Sc2SeS (P63/mmc)

The starting structure is a guess, made by putting other elements into another crystal's structure, and relaxing or resizing it with learned potentials.

We optimised the atoms and lattice with plane-wave r2SCAN in our DFT code, keeping the symmetry. For comparison we relaxed it with the hybrid HSE06 (our DFT code) and PBEsol (our DFT code).

Computing times, on virtual CPUs of a shared AMD EPYC server
Method | k-points | One run
r2SCAN (our DFT code) | 11×11×3 | 31 s on 1 CPU
PBEsol (our DFT code) | 11×11×3 | 15 s on 1 CPU
r2SCAN+rVV10 (VASP) | 11×11×3 | not given
r2SCAN-L (VASP) | 11×11×3 | not given
HSE06 (our DFT code) | 9×9×3 | 61 s on 4 CPUs
One run is the wall time to compute the 8-atom cell from scratch, at fixed geometry with those k-points, plus any analysis of its bands, orbitals and charges, which differs between methods.

The formation energy's elemental references include the S8 molecule. The resistivity is only the part that phonons cause in a perfect, ordered crystal, by the Boltzmann equation with harmonic phonons and no thermal expansion. In tests, half of 74 compounds measured 1.1 to 2 times r2SCAN's value, or 1.2 to 2.1 times PBEsol's, in part from their defects. A quarter measured more, carbides often several times as much, and a few about a third less than was computed. The mean over directions is the inverse of the mean conductivity, and is near a polycrystal's value. HSE06 tends to make a metal's bands too wide and its moments too large, so a GGA is often nearer to measurement.

Method | Formation energy (eV/atom) | Volume per atom (Å³) | Resistivity from phonons at 300 K (mean over directions), in μΩ cm | Bulk modulus (GPa)
r2SCAN | −2.045 | 18.91 | 43.2 | n/a
HSE06 | −1.966 | 18.66 | n/a | n/a
PBEsol | −1.919 | 18.24 | 34.1 | 102

It has no band gap in r2SCAN, and the states at the Fermi level are mainly Sc d. It has none in HSE06 either.

At 0 K, r2SCAN finds no imaginary vibration in a supercell of 256 atoms.

{"space_group": "P63/mmc (No. 194)", "abc_angstrom": [3.722, 3.722, 12.609], "angles": [90, 90, 120], "sites": [["S", "2a", 0, 0, 0], ["Sc", "4f", 0.6667, 0.3333, 0.1102], ["Se", "2c", 0.3333, 0.6667, 0.25]]}